Relaxed crystal structures

Li4Pt3Si (R32), relaxed in r2SCAN+rVV10:
{"group": "R32", "cell": {"a": 6.91, "c": 16.288}, "sites": [["Li", "6c", 0, 0, 0.2255], ["Li", "18f", 0.0221, 0.2608, 0.9186], ["Pt", "9d", 0.6086, 0, 0], ["Pt", "9e", 0.738, 0, 0.5], ["Si", "6c", 0, 0, 0.3981]]}

Li2PdPt (P-6m2), relaxed in r2SCAN+rVV10:
{"group": "P-6m2", "cell": {"a": 2.743, "c": 8.272}, "sites": [["Pt", "1a", 0, 0, 0], ["Pd", "1b", 0, 0, 0.5], ["Li", "2h", "1/3", "2/3", 0.2505]]}

Li2PtF (P63/mmc), relaxed in r2SCAN+rVV10:
{"group": "P6_3/mmc", "cell": {"a": 2.746, "c": 13.103}, "sites": [["F", "2a", 0, 0, 0], ["Pt", "2c", "1/3", "2/3", 0.25], ["Li", "4f", "1/3", "2/3", 0.5882]]}

Li3Pt2F (R-3m), relaxed in r2SCAN+rVV10:
{"group": "R-3m", "cell": {"a": 2.738, "c": 32.188}, "sites": [["F", "3a", 0, 0, 0], ["Li", "3b", 0, 0, 0.5], ["Li", "6c", 0, 0, 0.3693], ["Pt", "6c", 0, 0, 0.2314]]}

Li3Pt2BC (P-6m2), relaxed in r2SCAN+rVV10:
{"group": "P-6m2", "cell": {"a": 2.733, "c": 11.78}, "sites": [["B", "1c", "1/3", "2/3", 0], ["C", "1e", "2/3", "1/3", 0], ["Li", "2g", 0, 0, 0.1446], ["Li", "1b", 0, 0, 0.5], ["Pt", "2h", "1/3", "2/3", 0.3238]]}

Li2IrPt (P-6m2), relaxed in r2SCAN:
{"group": "P-6m2", "cell": {"a": 2.69, "c": 8.548}, "sites": [["Pt", "1a", 0, 0, 0], ["Ir", "1b", 0, 0, 0.5], ["Li", "2h", "1/3", "2/3", 0.2509]]}

Li2IrPt (P-6m2), relaxed in r2SCAN+rVV10:
{"group": "P-6m2", "cell": {"a": 2.683, "c": 8.505}, "sites": [["Pt", "1a", 0, 0, 0], ["Ir", "1b", 0, 0, 0.5], ["Li", "2h", "1/3", "2/3", 0.2507]]}

Li2OsPt (P-6m2), relaxed in r2SCAN:
{"group": "P-6m2", "cell": {"a": 2.669, "c": 8.793}, "sites": [["Pt", "1a", 0, 0, 0], ["Os", "1f", "2/3", "1/3", 0.5], ["Li", "2h", "1/3", "2/3", 0.2449]]}

Li2RhPt (P-6m2), relaxed in r2SCAN+rVV10:
{"group": "P-6m2", "cell": {"a": 2.687, "c": 8.462}, "sites": [["Pt", "1a", 0, 0, 0], ["Rh", "1f", "2/3", "1/3", 0.5], ["Li", "2h", "1/3", "2/3", 0.2522]]}

Li2IrPt (R-3m), relaxed in r2SCAN+rVV10:
{"group": "R-3m", "cell": {"a": 2.682, "c": 25.542}, "sites": [["Pt", "3a", 0, 0, 0], ["Ir", "3b", 0, 0, 0.5], ["Li", "6c", 0, 0, 0.2497]]}

Li2IrPt (Pmm2), relaxed in r2SCAN+rVV10:
{"group": "Pmm2", "cell": {"a": 2.646, "b": 4.252, "c": 4.712}, "sites": [["Pt", "1a", 0, 0, 0], ["Ir", "1c", 0.5, 0, 0.5001], ["Li", "1b", 0, 0.5, 0.3257], ["Li", "1d", 0.5, 0.5, 0.818]]}
